Relaxed point defects in LiGaTe2 (I-42d)

Each is one defect in a periodic cell, named by the atoms that it adds and removes. Nearby atoms may have rearranged, and its site needn't be the most stable one. Unless it was free, the lattice is the bulk crystal's, which may come from another functional.

One interstitial H atom (Ga12HLi12Te24, charge +1), loosely relaxed in r2SCAN:
49
Lattice="-9.566 3.1887 -5.9095 -3.1887 9.566 5.9095 3.1887 9.566 -5.9095" pbc="T T T"
Li -6.352 9.535 -8.902
Li -6.527 15.976 -8.877
Ga -3.032 12.597 -8.755
Te -7.963 7.889 -7.384
Te -4.786 11.237 -7.393
Te -7.959 14.225 -7.376
Ga -6.217 6.507 -6.041
Li -9.557 9.62 -5.922
Li -3.155 9.583 -5.896
Ga -6.337 12.773 -5.905
Ga 0.017 12.789 -5.852
Li -9.556 15.937 -5.918
Te -7.825 11.167 -4.451
Te -7.629 4.798 -4.41
Te 1.447 7.934 -4.368
Te -4.838 7.985 -4.4
Te -1.467 11.179 -4.41
Te -4.83 14.349 -4.444
Te -7.829 17.513 -4.448
Ga -6.365 9.582 -2.959
Li -9.544 12.754 -2.998
Ga -6.309 15.947 -2.987
Li -3.156 6.353 -2.948
Ga -0.019 9.567 -2.923
Li -3.17 12.758 -2.925
Ga -0.031 15.989 -2.933
Li -3.152 19.132 -2.888
Te -4.763 4.677 -1.451
Te -7.971 8.055 -1.537
Te -1.624 8.097 -1.462
Te -11.124 11.082 -1.456
Te -4.789 11.062 -1.47
Te -7.928 14.458 -1.532
Te -1.577 14.477 -1.453
Te -4.772 17.43 -1.46
Te -1.582 1.76 -1.441
Li -0.223 19.021 -0.054
Li -6.367 6.41 -0.003
Ga -9.548 9.531 -0.014
Ga -3.201 9.587 0.013
Li -6.363 12.775 -0.001
Ga -3.199 15.933 0.011
H -11.005 13.162 0.288
Te -1.71 4.874 1.479
Te -4.687 8.005 1.496
Te -8.008 11.107 1.452
Te -1.692 11.164 1.478
Te -4.664 14.331 1.488
Ga -3.161 12.753 2.949

One interstitial H atom (Ga12HLi12Te24, charge -1), loosely relaxed in r2SCAN:
49
Lattice="-9.566 3.1887 -5.9095 -3.1887 9.566 5.9095 3.1887 9.566 -5.9095" pbc="T T T"
Li -6.356 12.776 -11.622
Ga -3.341 12.751 -8.961
Li -6.312 9.338 -8.73
H -4.963 8.27 -7.486
Te -4.829 11.247 -7.382
Te -7.985 14.233 -7.406
Te -8.214 7.911 -7.258
Ga -5.779 7.22 -6.555
Li -3.301 9.46 -5.95
Ga -0.068 12.684 -5.892
Ga -6.38 12.756 -5.936
Ga -6.385 19.095 -5.937
Li -9.665 9.627 -5.699
Te -7.662 4.815 -4.625
Te -4.801 14.303 -4.508
Te -7.817 17.439 -4.499
Te 1.49 7.875 -4.36
Te -1.526 11.042 -4.435
Te -7.857 11.228 -4.362
Te -4.846 7.988 -4.225
Li -9.459 6.188 -3.115
Li -3.204 12.663 -2.954
Ga -6.313 15.834 -3.018
Ga -0.002 9.503 -2.936
Ga -6.384 9.615 -2.902
Li -9.631 12.76 -2.853
Ga -0.041 15.883 -2.91
Li -3.217 19.072 -2.923
Li -3.182 6.311 -2.819
Te -8.018 8.064 -1.552
Te -4.818 4.555 -1.507
Te -7.99 14.522 -1.491
Te -4.792 17.355 -1.467
Te -1.627 1.611 -1.409
Te -1.617 8.088 -1.389
Te -11.239 11.022 -1.426
Te -4.841 11.098 -1.364
Te -1.654 14.404 -1.444
Li -6.355 6.372 -0.117
Li -0.028 12.705 -0.005
Ga -3.233 9.574 0.063
Li -6.509 12.785 0.099
Ga -3.221 15.902 0.057
Te -1.772 4.692 1.538
Te -4.704 7.921 1.493
Te -8.132 11.074 1.525
Te -1.735 11.16 1.544
Te -4.725 14.316 1.54
Ga -3.257 12.706 3.035

One interstitial H atom (Ga12HLi12Te24, atomic moments summing to 0.6 μB), loosely relaxed in r2SCAN:
49
Lattice="-9.566 3.1887 -5.9095 -3.1887 9.566 5.9095 3.1887 9.566 -5.9095" pbc="T T T"
Li -6.369 12.82 -11.743
Li -6.353 9.603 -8.999
Li -6.489 15.899 -8.934
Ga -3.165 12.522 -8.725
Te -8.016 8.037 -7.525
Te -7.94 14.198 -7.365
Te -4.839 11.095 -7.266
Ga -6.348 6.577 -6.088
Ga -6.358 12.71 -5.87
Ga 0.027 12.771 -5.861
Li -9.552 15.928 -5.918
Li -3.108 9.544 -5.843
Te 1.461 8.018 -4.461
Te -4.846 14.335 -4.454
Te -7.824 17.508 -4.465
Te -4.847 7.996 -4.435
Te -7.874 11.161 -4.392
Te -1.455 11.179 -4.381
Te -7.562 4.892 -4.321
Ga -6.356 9.553 -2.973
Li -9.593 12.765 -2.957
Ga -6.343 15.919 -2.99
Li -3.224 6.343 -2.936
Ga -0.009 9.552 -2.917
Li -3.19 12.753 -2.927
Ga -0.007 15.979 -2.92
Te -7.97 8.008 -1.572
Te -1.626 8.081 -1.461
Te -4.809 11.053 -1.459
Te -7.975 14.485 -1.539
Te -1.587 14.467 -1.457
Te -4.776 17.424 -1.494
Te -1.537 1.749 -1.431
Te -4.774 4.597 -1.445
Te -11.14 11.065 -1.421
Li -6.353 6.373 -0.037
Li -0.005 6.417 0.005
Ga -9.507 9.508 -0.029
Ga -3.204 9.584 0.01
Li -6.426 12.776 -0.02
Ga -3.2 15.949 -0.008
H -10.672 13.28 0.31
Te -1.7 4.838 1.502
Te -4.678 7.974 1.483
Te -8.021 11.084 1.462
Te -1.719 11.182 1.483
Te -4.71 14.36 1.451
Ga -3.199 12.807 2.932
Li -6.324 9.574 3.003
